Relaxed crystal structures

AgCoS2 (R-3m), relaxed in PBEsol:
{"group": "R-3m", "cell": {"a": 3.311, "c": 20.909}, "sites": [["Ag", "3a", 0, 0, 0], ["Co", "3b", 0, 0, 0.5], ["S", "6c", 0, 0, 0.1131]]}
